Relaxed point defects in BaLaCuTe3 (Cmcm)

Each is one defect in a periodic cell, named by the atoms that it adds and removes. Nearby atoms may have rearranged, and its site needn't be the most stable one. Unless it was free, the lattice is the bulk crystal's, which may come from another functional.

Te in place of one La atom (Ba8Cu8La7Te25, charge -3), loosely relaxed in r2SCAN+rVV10:
48
Lattice="-6.785 -7.3956 0 4.5233 0 11.8695 -11.3084 7.3956 0" pbc="T T T"
Te -6.676 2.066 0.833
Te -4.702 -5.494 0.918
Te -9.148 -5.12 0.937
Te -11.228 2.082 0.894
Te -0.054 -0.958 2.846
Ba -9.03 3.889 2.828
Ba -6.778 -3.743 2.905
Ba -11.315 -3.616 3.007
Te -8.983 -1.029 2.971
Te -4.539 -1.001 2.993
Te -13.519 -0.947 2.979
Cu -11.2 0.501 3
Cu -6.765 0.546 2.995
Cu -2.303 0.593 2.989
Ba -2.268 -3.674 3.104
Cu -15.858 0.457 3.09
Te -11.188 2.14 5.075
Te -6.818 2.148 5.078
Te -4.53 -5.287 5.166
Te -2.255 2.131 5.157
La 0.012 -0.044 5.803
La -9.01 -0.019 5.939
La -4.547 0.065 5.925
La -13.488 0.077 5.975
Te -2.319 -2.063 6.741
Te -11.298 -2.091 6.806
Te -6.742 -2.1 6.806
Te -8.959 5.339 6.761
Cu 2.275 -0.296 8.674
Te -0.041 1.002 8.842
Te -13.381 1.214 8.822
Ba -11.288 3.753 8.766
Cu -6.759 -0.473 8.889
Cu -2.362 -0.486 8.869
Cu -11.2 -0.434 8.886
Te -8.972 1.096 8.856
Te -4.547 1.105 8.897
Ba -2.232 3.682 8.948
Ba -4.49 -3.789 9.002
Ba -6.828 3.848 9.218
Te 3.271 -0.837 10.945
Te -2.222 -2.056 10.99
Te -6.767 -2.007 11.027
Te -4.35 5.33 11
Te -9.604 4.371 11.69
La 0.302 -0.058 11.837
La -4.433 0.022 11.861
La -9.131 0.109 11.858

Te in place of one La atom (Ba8Cu8La7Te25, charge -2, atomic moments summing to 0.6 μB), loosely relaxed in r2SCAN+rVV10:
48
Lattice="-6.785 -7.3956 0 4.5233 0 11.8695 -11.3084 7.3956 0" pbc="T T T"
Te -6.685 2.067 0.821
Te -4.656 -5.419 0.895
Te -9.139 -5.109 0.95
Te -11.204 2.083 0.897
Te 0.004 -0.86 2.794
Ba -9.023 3.887 2.836
Ba -6.803 -3.704 2.945
Ba -11.323 -3.609 3.007
Te -8.998 -1.011 2.961
Te -4.538 -1.005 2.991
Te -13.52 -0.944 2.968
Cu -11.222 0.514 3.011
Cu -6.77 0.546 2.981
Cu -2.308 0.589 2.988
Ba -2.22 -3.585 3.127
Cu -15.807 0.518 3.101
Te -11.216 2.137 5.105
Te -6.824 2.145 5.071
Te -4.501 -5.274 5.186
Te -2.252 2.127 5.157
La 0.006 -0.034 5.808
La -9.005 -0.032 5.927
La -4.557 0.068 5.924
La -13.501 0.032 5.958
Te -2.321 -2.065 6.735
Te -11.303 -2.11 6.8
Te -6.746 -2.095 6.809
Te -8.984 5.321 6.792
Cu 2.29 -0.293 8.686
Ba -11.346 3.681 8.711
Te -0.031 0.991 8.845
Te -8.981 1.09 8.848
Cu -11.177 -0.477 8.889
Cu -6.763 -0.471 8.901
Cu -2.361 -0.474 8.865
Te -13.442 1.075 8.922
Te -4.552 1.107 8.895
Ba -4.513 -3.777 8.998
Ba -2.221 3.666 8.959
Ba -6.819 3.827 9.224
Te -2.232 -2.05 10.976
Te -6.752 -2.013 11.035
Te 3.312 -0.836 10.989
Te -4.351 5.338 11.02
Te -9.694 4.337 11.567
La 0.278 -0.045 11.844
La -9.07 0.066 11.829
La -4.429 0.023 11.853

Te in place of one Cu atom (Ba8Cu7La8Te25, charge +3), relaxed in r2SCAN+rVV10:
48
Lattice="-6.785 -7.3956 0 4.5233 0 11.8695 -11.3084 7.3956 0" pbc="T T T"
La -18.04 0.003 0.002
La -13.609 -0.028 0.022
Te -8.965 -5.181 0.777
Te -15.824 2.113 0.84
Te -11.322 2.09 0.795
Te -6.846 2.241 0.779
Te -4.014 -0.909 2.949
Te -6.738 0.203 2.899
Cu -1.966 0.743 2.927
Ba -6.725 -3.61 2.961
Te -13.623 -1.047 2.973
Te -9.481 -0.959 2.958
Te -0.009 -0.996 2.96
Cu -15.852 0.5 2.961
Cu -11.578 0.621 2.988
Ba -13.522 3.6 2.952
Ba -4.51 3.653 2.979
Ba -9.165 3.816 2.972
Te -4.531 -5.273 5.075
Te -11.337 2.113 5.143
Te -6.835 2.126 5.09
Te -2.189 2.168 5.122
La -13.636 -0.005 5.927
La 0.06 -0.026 5.917
La -9.208 -0.071 6.027
La -4.355 -0.025 6.027
Te -6.74 -2.019 6.67
Te -11.416 -2.178 6.76
Te -9.04 5.209 6.816
Te -2.199 -2.111 6.854
Ba -9.034 -3.739 8.699
Cu -6.778 -0.519 8.847
Ba -4.472 -3.775 8.888
Cu -11.31 -0.588 8.915
Cu 2.258 -0.56 8.936
Cu -2.261 -0.483 8.944
Te -13.554 0.949 8.907
Te -9.054 0.966 8.915
Te -4.531 1.048 8.905
Te 0.023 1.03 8.852
Ba -11.308 3.605 9
Ba -6.818 3.651 9.064
Te -6.85 -2.178 10.94
Te 2.258 -2.091 11.093
Te -2.237 -1.995 11.115
Te -4.473 5.205 11.05
La -4.67 -0.078 11.76
La 0.13 0.063 11.756

Te in place of one Cu atom (Ba8Cu7La8Te25, charge +1), relaxed in r2SCAN+rVV10:
48
Lattice="-6.785 -7.3956 0 4.5233 0 11.8695 -11.3084 7.3956 0" pbc="T T T"
La -6.776 -7.38 0.026
La -9.076 -0.066 0.011
Te -6.965 2.394 0.513
Te -4.541 -5.284 0.831
Te -11.306 2.055 0.792
Te -9.022 -5.243 0.871
Te -6.118 0.717 2.82
Ba -11.422 -3.605 2.946
Ba -6.778 -3.513 2.97
Te -4.021 -1.25 2.993
Te -9.346 -1.08 2.965
Te 0.023 -1.069 2.968
Te -13.683 -0.999 2.96
Cu -15.893 0.51 2.954
Cu -11.459 0.49 2.989
Cu -2.052 0.545 2.954
Ba -13.475 3.444 2.971
Ba -9.131 3.724 2.966
Te -4.558 -5.294 5.088
Te -2.253 2.135 5.055
Te -11.315 2.051 5.158
Te -6.933 2.238 5.277
La -9.137 -0.118 5.927
La -13.629 -0.023 5.943
La 0.002 -0.005 5.912
La -4.437 0.025 5.985
Te -6.73 -2.069 6.707
Te -11.405 -2.158 6.791
Te -2.255 -2.092 6.825
Te -9.073 5.245 6.839
Ba -2.26 3.664 8.772
Ba -4.506 -3.738 8.92
Cu -11.329 -0.533 8.874
Cu -6.782 -0.508 8.851
Cu -2.265 -0.509 8.947
Cu 2.25 -0.538 8.95
Te -13.589 0.989 8.914
Te -9.066 0.978 8.865
Te -4.525 1.022 8.916
Te 0.01 1.018 8.889
Ba -11.327 3.614 8.958
Ba -6.823 3.632 9.03
Te -6.813 -2.103 10.954
Te -4.524 5.276 11.009
Te -2.215 -2.06 11.096
Te 2.234 -2.093 11.078
La -9.072 -0.016 11.848
La 0.088 0.064 11.829

Te in place of one Cu atom (Ba8Cu7La8Te25, charge +2, atomic moments summing to 0.6 μB), relaxed in r2SCAN+rVV10:
48
Lattice="-6.785 -7.3956 0 4.5233 0 11.8695 -11.3084 7.3956 0" pbc="T T T"
La -13.591 -0.041 0.027
La -11.279 7.378 0.012
Te -9.016 -5.253 0.81
Te -15.825 2.092 0.819
Te -11.268 2.056 0.807
Te -6.851 2.236 0.761
Te -6.731 0.057 2.677
Ba -6.738 -3.621 2.92
Ba -13.508 3.588 2.911
Te -13.619 -1.04 2.988
Te -9.507 -1.021 3.008
Te 0.027 -1.012 2.978
Te -3.986 -0.934 2.995
Cu -15.834 0.506 2.951
Cu -11.567 0.618 3.003
Cu -1.928 0.733 2.997
Ba -4.575 3.601 3.03
Ba -9.109 3.77 3.05
Te -4.528 -5.256 5.06
Te -2.193 2.212 5.144
Te -11.344 2.137 5.156
Te -6.823 2.294 5.334
La -13.621 0.02 5.937
La 0.029 0.022 5.93
La -9.101 0.033 6.004
La -4.461 0.077 6.009
Te -6.751 -2.021 6.673
Te -11.353 -2.077 6.776
Te -2.253 -2.053 6.782
Te -9.057 5.287 6.808
Ba -9.045 -3.729 8.717
Ba -4.503 -3.768 8.814
Cu -11.308 -0.553 8.946
Cu -6.794 -0.531 8.858
Cu -2.266 -0.484 8.908
Cu 2.256 -0.522 8.936
Te -13.567 0.971 8.922
Te -9.052 0.983 8.944
Te 0.004 1.032 8.899
Ba -11.314 3.611 8.877
Ba -6.794 3.645 8.948
Te -4.528 1.028 8.954
Te -6.838 -2.185 10.949
Te -2.243 -2.101 10.999
Te -4.487 5.205 11.046
Te -9.047 5.269 11.036
La -4.605 -0.149 11.81
La 0.074 -0.045 11.785

Ba in place of one Te atom (Ba9Cu8La8Te23, charge +2), relaxed in r2SCAN+rVV10:
48
Lattice="-6.785 -7.3956 0 4.5233 0 11.8695 -11.3084 7.3956 0" pbc="T T T"
La -11.331 7.282 0
La -13.517 -0.089 0.074
La -4.578 -0.058 0.062
La -9.042 -0.005 0.172
Te -9.137 -5.374 0.732
Te -15.759 1.985 0.739
Te -6.775 2.089 0.916
Te -11.295 2.051 0.951
Ba -6.765 -3.693 2.251
Ba -11.297 -3.566 2.879
Ba -2.304 -3.645 2.915
Cu -15.884 0.512 2.928
Cu -2.25 0.544 2.927
Te -0.047 -0.99 3.001
Ba -9.067 3.805 2.97
Te -13.569 -0.992 3.063
Cu -11.288 0.522 3.103
Cu -6.736 0.558 3.094
Te -8.921 -1.025 3.211
Te -4.547 -0.971 3.175
Te -2.088 2.259 4.97
Te -4.553 -5.315 5.073
Te -11.393 2.207 5.147
Te -6.765 2.257 5.127
Ba -6.615 -2.648 5.643
La -0.021 -0.062 5.986
La -13.546 -0.022 6.012
La -9.122 0.335 6.089
La -4.387 0.473 6.088
Te -11.139 -2.052 6.815
Te -2.501 -2.019 6.785
Te -9.062 5.299 6.811
Cu -6.756 -0.804 8.313
Cu 2.219 -0.528 8.946
Cu -2.3 -0.423 8.868
Te -0.026 1.026 8.936
Ba -11.353 3.622 8.873
Ba -6.772 3.681 8.928
Cu -11.291 -0.532 8.961
Te -13.582 0.963 8.954
Te -9.035 1.021 9.045
Ba -4.478 -3.805 9.114
Te -4.548 1.021 9.085
Ba -2.298 3.655 9.146
Te -6.718 -2.059 10.976
Te -2.276 -2.077 11.003
Te 2.191 -2.149 11.054
Te -4.538 5.259 11.108

Ba in place of one Te atom (Ba9Cu8La8Te23, charge +4), relaxed in r2SCAN+rVV10:
48
Lattice="-6.785 -7.3956 0 4.5233 0 11.8695 -11.3084 7.3956 0" pbc="T T T"
La -4.546 -0.03 0.046
La -11.365 7.258 0.009
La -13.591 -0.14 0.055
La -9.039 -0.022 0.148
Te -15.799 1.971 0.64
Te -9.108 -5.346 0.773
Te -11.334 2 0.844
Te -6.785 2.093 0.866
Ba -6.703 -3.601 2.224
Ba -2.329 -3.633 2.756
Cu -15.913 0.52 2.847
Ba -11.308 -3.562 2.895
Ba -9.103 3.756 2.908
Te -13.614 -1.024 3.022
Te -0.039 -1.021 2.999
Cu -11.353 0.503 3.001
Cu -6.764 0.546 3.019
Cu -2.124 0.611 2.98
Te -8.944 -1.027 3.155
Te -4.491 -0.859 3.208
Te -8.605 -4.903 4.895
Te -4.542 -5.301 5.001
Te -11.529 2.238 5.031
Te -6.808 2.111 5.167
Ba -6.232 -2.494 5.879
La 0.008 -0.072 5.95
La -9.359 0.356 5.924
La -4.081 0.778 5.923
La -13.584 -0.086 5.967
Te -11.11 -2.172 6.794
Te -2.651 -1.985 6.779
Te -9.085 5.256 6.766
Cu 2.24 -0.571 8.909
Cu -2.299 -0.447 8.873
Te -13.507 0.84 8.918
Te -9.087 0.959 8.95
Te -0.031 0.992 8.906
Ba -11.379 3.627 8.855
Ba -6.817 3.66 8.901
Cu -11.283 -0.678 8.958
Te -4.622 0.942 8.97
Ba -4.359 -4.046 9.337
Ba -2.393 3.498 9.318
Cu -6.859 -0.169 9.467
Te -6.729 -2.177 11.008
Te 2.158 -2.169 11.029
Te -2.243 -2.05 11.009
Te -4.606 5.199 11.14

Ba in place of one Te atom (Ba9Cu8La8Te23, charge -2), loosely relaxed in r2SCAN+rVV10:
48
Lattice="-6.785 -7.3956 0 4.5233 0 11.8695 -11.3084 7.3956 0" pbc="T T T"
La -13.576 0.301 0.034
La -9.113 0.102 0.085
Te -9.004 -5.336 0.841
Te -4.606 -5.182 0.826
Te -11.199 2.396 0.759
Te -6.808 2.172 0.975
Ba -12.651 -1.871 2.324
Cu -12.251 1.071 2.835
Te -9.208 -1.258 2.941
Te -0.094 -1.048 2.921
Cu -14.702 0.449 2.865
Ba -6.788 -3.697 3.023
Ba -2.39 -3.541 2.96
Te -4.63 -0.904 2.996
Cu -2.2 0.44 3.017
Cu -7.083 0.467 3.012
Ba -9.128 3.84 3.154
Ba -4.284 2.953 3.327
Te -4.554 -5.364 5.012
Te -11.326 2.142 5.096
Te -6.875 2.016 5.156
Te -2.065 1.91 5.304
La -13.609 -0.007 5.664
La 0.109 -0.21 5.922
La -9.112 -0.067 5.876
La -4.554 -0.087 6.037
Te -11.405 -2.167 6.662
Te -6.819 -2.135 6.823
Te -2.283 -2.158 6.871
Te -8.98 5.207 6.87
Cu -11.334 -0.509 8.796
Te -13.597 0.942 8.769
Te -9.082 1.056 8.826
Cu -2.288 -0.502 8.943
Cu 2.197 -0.513 8.934
Cu -6.83 -0.415 8.855
Te -4.535 1.046 8.94
Te -0.029 1.011 8.871
Ba -2.291 3.69 8.853
Ba -4.539 -3.768 8.952
Ba -0.045 -3.759 9.012
Ba -6.768 3.696 9.044
Te -6.833 -2.005 10.96
Te -4.395 5.401 10.969
Te -2.343 -2.045 11.08
Te 2.208 -2.046 11.072
La -13.498 -0.002 11.827
La -0.054 0.035 11.842

Ba in place of one Te atom (Ba9Cu8La8Te23, charge +3, atomic moments summing to 0.3 μB), relaxed in r2SCAN+rVV10:
48
Lattice="-6.785 -7.3956 0 4.5233 0 11.8695 -11.3084 7.3956 0" pbc="T T T"
La -4.564 -0.035 0.048
La -13.525 -0.104 0.058
La -9.048 -0.002 0.158
Te -15.769 1.984 0.674
Te -9.119 -5.354 0.751
Te -11.309 2.049 0.9
Te -6.779 2.105 0.879
Ba -6.726 -3.633 2.242
Ba -2.317 -3.64 2.846
Ba -11.311 -3.555 2.89
Cu -15.909 0.513 2.855
Cu -2.169 0.566 2.933
Te -13.596 -1.012 3.032
Te -0.034 -1.017 2.984
Cu -11.328 0.519 3.031
Cu -6.746 0.559 3.028
Ba -9.078 3.775 2.951
Te -8.924 -1.029 3.182
Te -4.507 -0.899 3.183
Te -1.93 2.38 4.913
Te -4.555 -5.325 5.02
Te -11.466 2.206 5.096
Te -6.795 2.17 5.142
Ba -6.417 -2.542 5.758
La -13.575 -0.07 5.984
La -0.004 -0.09 5.961
La -9.253 0.32 6.011
La -4.207 0.651 5.991
Te -11.148 -2.124 6.815
Te -2.596 -2.014 6.779
Te -9.076 5.258 6.797
Cu 2.235 -0.558 8.931
Cu -2.308 -0.437 8.864
Te -13.556 0.916 8.923
Te -0.031 1.003 8.911
Ba -11.364 3.616 8.878
Ba -6.796 3.666 8.941
Cu -11.288 -0.587 8.953
Cu -6.84 -0.509 9.009
Te -9.036 0.98 9.002
Te -4.611 0.966 9.034
Ba -4.438 -3.911 9.233
Ba -2.337 3.587 9.234
Te 2.175 -2.155 11.048
Te -2.262 -2.053 11.005
Te -6.721 -2.138 11.054
Te -4.559 5.249 11.119
La -6.822 7.278 11.859

Ba in place of one Te atom (Ba9Cu8La8Te23, charge -1, atomic moments summing to 0.4 μB), loosely relaxed in r2SCAN+rVV10:
48
Lattice="-6.785 -7.3956 0 4.5233 0 11.8695 -11.3084 7.3956 0" pbc="T T T"
La -9.069 0.067 0.019
La -4.543 0.056 0.013
Te -4.619 -5.1 0.825
Te -9.028 -5.293 0.92
Te -11.214 2.329 0.861
Te -6.823 2.12 1.014
Ba -13.106 -1.906 1.847
Cu -14.83 0.82 2.822
Cu -12.428 0.992 2.828
Te -9.273 -1.249 2.873
Te 0.071 -1.013 2.936
Ba -2.291 -3.466 3.04
Te -4.605 -0.931 2.99
Cu -7.031 0.382 3.017
Cu -2.164 0.42 3.019
Ba -6.793 -3.68 3.085
Ba -9.159 3.613 3.339
Ba -4.361 3.208 3.41
Te -4.507 -5.367 5.068
Te -11.397 1.952 5.069
Te -6.872 1.886 5.192
Te -2.103 1.913 5.267
La -13.625 -0.158 5.701
La -9.11 -0.213 5.816
La 0.101 -0.182 5.94
La -4.512 -0.119 6.013
Te -11.363 -2.215 6.823
Te -6.776 -2.183 6.801
Te -2.249 -2.178 6.862
Te -9.005 5.144 6.881
Te -9.059 1.124 8.644
Cu -6.825 -0.386 8.768
Te -13.557 0.914 8.785
Cu -11.247 -0.495 8.884
Cu -2.283 -0.498 8.94
Te 0.017 0.979 8.886
Te -4.525 1.068 8.904
Ba -2.242 3.66 8.909
Ba -4.506 -3.794 8.965
Ba -0.046 -3.728 9.026
Cu 2.26 -0.547 8.952
Ba -6.737 3.746 9.108
Te -6.817 -1.926 10.882
Te 2.233 -2.062 11.109
Te -2.301 -2.046 11.066
Te -4.329 5.474 11.12
La -9.038 0.553 11.639
La -2.249 -7.337 11.857

Ba in place of one La atom (Ba9Cu8La7Te24, charge -1), loosely relaxed in r2SCAN+rVV10:
48
Lattice="-6.785 -7.3956 0 4.5233 0 11.8695 -11.3084 7.3956 0" pbc="T T T"
La -4.497 -0.016 0.022
Ba -0.01 -0.002 0.003
Te -11.293 2.117 0.835
Te -9.155 -5.231 0.929
Te -6.784 2.086 0.857
Te -15.717 2.175 0.907
Ba -6.775 -3.689 2.943
Te -13.572 -1.014 2.921
Cu -11.289 0.503 2.935
Ba -11.329 -3.633 3.019
Ba -2.24 -3.624 3.013
Te -9.032 -1.031 2.952
Te -4.535 -1.027 2.996
Cu -15.809 0.54 3
Cu -6.779 0.516 2.98
Cu -2.277 0.515 3.016
Ba -9.057 3.761 2.957
Te 0.009 -1.02 3.071
Te -4.516 -5.27 5.122
Te -11.298 2.071 5.073
Te -6.803 2.104 5.101
Te -2.254 2.122 5.133
La -13.591 -0.023 5.891
La -9.043 -0.021 5.916
La -4.528 0.022 5.943
La 0.02 0.027 5.967
Te -11.313 -2.115 6.737
Te -9.06 5.279 6.743
Te -6.768 -2.105 6.756
Te -2.274 -2.071 6.783
Te -13.577 1.021 8.778
Ba -11.332 3.622 8.841
Ba -2.239 3.635 8.84
Ba -4.517 -3.761 8.905
Cu -11.296 -0.516 8.861
Cu -6.794 -0.514 8.874
Cu -2.281 -0.503 8.92
Cu 2.244 -0.533 8.872
Te -9.034 1.031 8.859
Te -4.536 1.031 8.91
Te 0 1.02 8.932
Ba -6.801 3.689 8.916
Te -4.422 5.224 10.939
Te 2.151 -2.173 10.961
Te -6.788 -2.084 10.998
Te -2.275 -2.106 11.027
La -9.064 0.023 11.831
La -4.529 0.002 11.868

Ba in place of one Cu atom (Ba9Cu7La8Te24, charge +1), relaxed in r2SCAN+rVV10:
48
Lattice="-6.785 -7.3956 0 4.5233 0 11.8695 -11.3084 7.3956 0" pbc="T T T"
La -13.594 -0.025 0.017
Te -6.825 2.285 0.429
Te -9.022 -5.229 0.81
Te -15.808 2.114 0.826
Te -11.285 2.105 0.802
Te -4.057 -1.184 2.947
Te 0.023 -1.002 2.949
Ba -6.831 0.298 2.945
Cu -2.1 0.61 2.936
Ba -6.762 -3.737 2.958
Te -9.53 -1.258 2.983
Te -13.612 -0.993 2.99
Cu -15.849 0.511 2.958
Cu -11.44 0.577 2.961
Ba -13.464 3.549 2.965
Ba -4.675 3.573 2.952
Ba -9.082 3.84 2.966
Te -4.516 -5.277 5.09
Te -11.278 2.111 5.125
Te -2.246 2.14 5.086
Te -6.793 2.264 5.476
La 0.032 0.003 5.907
La -13.596 0.016 5.961
La -9.155 -0.025 6.046
La -4.372 -0.031 6.007
Te -6.758 -2.046 6.679
Te -11.355 -2.089 6.827
Te -9.062 5.312 6.796
Te -2.194 -2.121 6.851
Cu -6.775 -0.508 8.846
Ba -2.274 3.655 8.849
Ba -4.507 -3.725 8.906
Cu -11.31 -0.476 8.918
Cu 2.272 -0.481 8.895
Te -9.047 1.019 8.942
Te -4.508 1.011 8.898
Te 0.017 1.045 8.853
Te -13.565 1.058 8.908
Ba -6.791 3.638 8.899
Cu -2.244 -0.521 8.953
Ba -11.289 3.653 8.97
Te -6.827 -2.111 10.942
Te -9.002 5.306 11.003
Te -4.538 5.302 11.01
Te -2.244 -2.03 11.142
La -4.652 -0.046 11.786
La 0.136 0.024 11.753
La -13.54 0.022 11.857

La in place of one Te atom (Ba8Cu8La9Te23, charge +1, atomic moments summing to 0.8 μB), loosely relaxed in r2SCAN+rVV10:
48
Lattice="-6.785 -7.3956 0 4.5233 0 11.8695 -11.3084 7.3956 0" pbc="T T T"
La -13.492 -0.166 0.043
La -4.584 -0.087 0.106
La -9.013 -0.096 0.229
Te -15.694 1.968 0.686
Te -9.138 -5.423 0.8
Te -11.293 2.018 0.916
Te -6.786 2.042 0.969
Ba -6.71 -3.815 2.257
Ba -2.285 -3.615 2.901
Ba -11.29 -3.548 2.918
Cu -15.918 0.572 2.914
Te -0.039 -0.934 3.04
Ba -9.102 3.766 2.981
Te -13.684 -0.991 3.068
Cu -2.214 0.637 3.08
Cu -11.746 0.711 3.087
Te -8.702 -1.203 3.241
Te -4.5 -0.955 3.235
Cu -6.697 0.552 3.165
Te -4.581 -5.224 5.083
Te -6.807 2.309 5.13
Te -2.033 2.428 5.105
Te -11.374 2.195 5.158
La -6.471 -2.555 5.448
La -13.568 0.027 6.02
La -0.032 0.017 6.036
La -9.049 0.176 6.052
La -4.399 0.54 6.116
Te -11.298 -2.044 6.796
Te -2.478 -1.977 6.784
Te -9.089 5.334 6.816
Cu -6.644 -0.924 7.897
Ba -9.023 -3.647 8.917
Cu -11.34 -0.518 8.948
Cu -2.283 -0.451 8.922
Ba -11.345 3.611 8.853
Ba -6.797 3.636 8.88
Ba -4.524 -3.742 9.044
Cu 2.203 -0.506 8.953
Te -13.616 1.006 8.977
Te -9.05 0.956 9.002
Te -0.033 1.016 9.011
Te -4.523 0.998 9.131
Te 2.206 -2.16 11.049
Te -2.259 -2.143 11.022
Te -4.538 5.213 11.049
Te -6.706 -2.208 11.173
La -6.785 7.261 11.866

La in place of one Te atom (Ba8Cu8La9Te23, charge +3), relaxed in r2SCAN+rVV10:
48
Lattice="-6.785 -7.3956 0 4.5233 0 11.8695 -11.3084 7.3956 0" pbc="T T T"
La -11.333 7.254 0.021
La -13.494 -0.159 0.063
La -4.59 -0.096 0.094
La -9.034 -0.083 0.207
Te -15.712 1.959 0.685
Te -9.174 -5.399 0.775
Te -11.278 2.01 0.922
Te -6.794 2.03 0.97
Ba -6.739 -3.748 2.161
Ba -2.281 -3.623 2.846
Ba -11.322 -3.567 2.914
Cu -15.908 0.594 2.917
Cu -2.116 0.663 3.004
Ba -9.085 3.786 2.971
Te -13.636 -0.97 3.088
Te -0.022 -0.94 3.056
Cu -11.497 0.598 3.089
Cu -6.749 0.501 3.159
Te -8.831 -1.144 3.285
Te -4.551 -0.989 3.268
Te -4.623 -5.144 5.078
Te -11.428 2.237 5.142
Te -1.983 2.425 5.063
Te -6.79 2.226 5.17
La -6.542 -2.548 5.461
La -13.583 0.022 6.032
La -0.007 -0.019 6.044
La -9.192 0.328 6.073
La -4.309 0.564 6.107
Te -11.208 -2.042 6.803
Te -2.5 -1.978 6.765
Te -9.066 5.32 6.814
Cu -6.651 -0.983 8.067
Cu -2.296 -0.426 8.868
Ba -11.343 3.612 8.878
Ba -6.796 3.663 8.93
Ba -4.467 -3.834 9.041
Cu -11.3 -0.541 8.966
Cu 2.217 -0.525 8.956
Te -13.58 0.956 8.987
Te -9.038 0.976 9.028
Te -0.027 1.01 8.998
Te -4.563 0.98 9.112
Ba -2.303 3.645 9.072
Te -6.704 -2.11 10.91
Te -2.28 -2.102 10.977
Te 2.192 -2.163 11.07
Te -4.542 5.222 11.101

La in place of one Te atom (Ba8Cu8La9Te23, charge +5), relaxed in r2SCAN+rVV10:
48
Lattice="-6.785 -7.3956 0 4.5233 0 11.8695 -11.3084 7.3956 0" pbc="T T T"
La -13.616 -0.132 0.044
La -4.574 -0.056 0.049
La -9.029 -0.001 0.123
Te -15.828 1.988 0.625
Te -9.137 -5.39 0.832
Te -11.338 1.997 0.805
Te -6.771 2.067 0.909
Ba -6.76 -3.549 2.167
Ba -13.597 3.733 2.691
Cu -15.897 0.469 2.761
Ba -11.326 -3.516 2.853
Ba -9.116 3.741 2.906
Te -13.649 -1.017 3.004
Te -0.039 -0.993 3.016
Cu -11.415 0.532 2.989
Te -8.984 -1.012 3.093
Cu -6.797 0.514 3.089
Cu -1.989 0.752 3.1
Te -4.472 -0.841 3.291
Te -4.496 -5.341 4.934
Te -8.45 -4.737 5.014
Te -11.509 2.182 5.065
Te -6.868 2.143 5.165
La -5.638 -2.623 5.597
La -9.328 0.241 5.892
La -4.102 1.05 5.938
La -13.559 -0.168 5.983
La -0.007 -0.064 5.964
Te -11.173 -2.241 6.79
Te -2.811 -1.916 6.791
Te -9.139 5.25 6.776
Cu 2.196 -0.61 8.929
Cu -2.36 -0.4 8.919
Te -13.556 0.822 8.91
Te -9.095 0.882 8.917
Te -0.066 0.957 8.922
Ba -11.368 3.546 8.888
Ba -6.874 3.646 8.938
Cu -11.329 -0.712 8.95
Te -4.64 0.984 8.964
Ba -2.355 3.556 9.277
Ba -4.409 -4.093 9.43
Cu -6.849 -0.192 9.488
Te -2.261 -2.063 10.959
Te -6.732 -2.174 11.072
Te 2.138 -2.185 11.062
Te -4.61 5.177 11.135
La -6.85 7.247 11.864

La in place of one Te atom (Ba8Cu8La9Te23, charge -1), relaxed in r2SCAN+rVV10:
48
Lattice="-6.785 -7.3956 0 4.5233 0 11.8695 -11.3084 7.3956 0" pbc="T T T"
La -13.499 -0.154 0.044
La -11.314 7.303 0.021
La -4.582 -0.104 0.136
La -9.05 -0.071 0.186
Te -15.687 1.987 0.741
Te -9.176 -5.42 0.827
Te -11.287 2.021 0.954
Te -6.797 2.03 0.984
Ba -6.764 -3.818 2.269
Ba -2.267 -3.661 2.95
Ba -11.315 -3.59 2.928
Cu -15.88 0.535 2.933
Ba -9.079 3.795 2.998
Te -13.604 -0.971 3.07
Te -0.053 -0.916 3.063
Cu -11.31 0.494 3.092
Cu -2.26 0.646 3.125
Te -8.845 -1.132 3.201
Te -4.551 -1.009 3.229
Cu -6.73 0.534 3.186
Te -4.579 -5.214 5.081
Te -11.309 2.166 5.136
Te -6.814 2.32 5.124
Te -2.098 2.448 5.151
La -6.55 -2.606 5.334
La -13.557 0.053 6.02
La -0.044 0.082 6.048
La -9.021 0.145 6.097
La -4.431 0.494 6.106
Te -11.328 -2.03 6.829
Te -2.41 -1.978 6.801
Te -9.082 5.363 6.809
Cu -6.735 -1.153 7.69
Ba -11.33 3.685 8.835
Ba -9.014 -3.658 8.896
Cu 2.232 -0.485 8.945
Cu -2.251 -0.43 8.937
Ba -6.797 3.645 8.87
Ba -4.547 -3.689 8.979
Cu -11.37 -0.481 8.959
Te -9.123 1.031 9.03
Te -0.008 1.019 9.045
Te -13.622 1.052 8.987
Te -4.485 1.026 9.115
Te -2.282 -2.143 11.024
Te 2.231 -2.148 11.045
Te -4.552 5.233 11.044
Te -6.723 -2.194 11.135

La in place of one Te atom (Ba8Cu8La9Te23, charge -3), relaxed in r2SCAN+rVV10:
48
Lattice="-6.785 -7.3956 0 4.5233 0 11.8695 -11.3084 7.3956 0" pbc="T T T"
La -9.072 -0.095 0.001
La -11.263 7.287 0.042
La -13.599 -0.314 0.501
Te -8.975 -5.379 0.735
Te -6.792 2.021 0.665
Te -11.415 1.913 0.887
Te -15.796 1.914 1.013
Ba -11.198 -3.715 2.539
Ba -9.163 3.667 2.544
Cu -6.76 0.475 2.818
Ba -6.777 -3.663 2.857
Ba -2.298 -3.678 2.947
Te -4.524 -0.993 2.911
Cu -2.283 0.498 2.914
Te -0.124 -1.089 2.969
Te -8.97 -1.014 2.988
Cu -14.85 0.536 3.262
Cu -12.225 0.529 3.26
La -6.764 5.474 4.343
Te -6.81 2.192 4.87
Te -2.275 2.176 4.982
Te -11.166 2.424 5.107
Te -4.612 -5.002 5.156
La 0.097 0.095 5.821
La -4.535 0.1 5.854
La -9.152 0.134 5.952
La -13.538 0.484 6.007
Te -6.835 -1.976 6.708
Te -2.241 -1.967 6.714
Te -11.381 -2.032 6.765
Te -8.926 5.432 6.783
Ba -4.532 -3.649 8.707
Ba -11.254 3.697 8.713
Ba -9.05 -3.689 8.773
Te 0.016 1.06 8.843
Cu -6.788 -0.466 8.858
Cu -2.239 -0.468 8.867
Cu -11.361 -0.426 8.866
Cu 2.319 -0.397 8.894
Te -4.517 1.019 8.887
Ba -6.818 3.602 8.882
Te -9.07 0.941 9.085
Te -13.547 1.143 9.058
Te -6.79 -2.169 10.941
Te -2.253 -2.15 10.916
Te -4.539 5.215 10.943
Te -9.058 5.269 10.934
La 0.009 -0.049 11.785
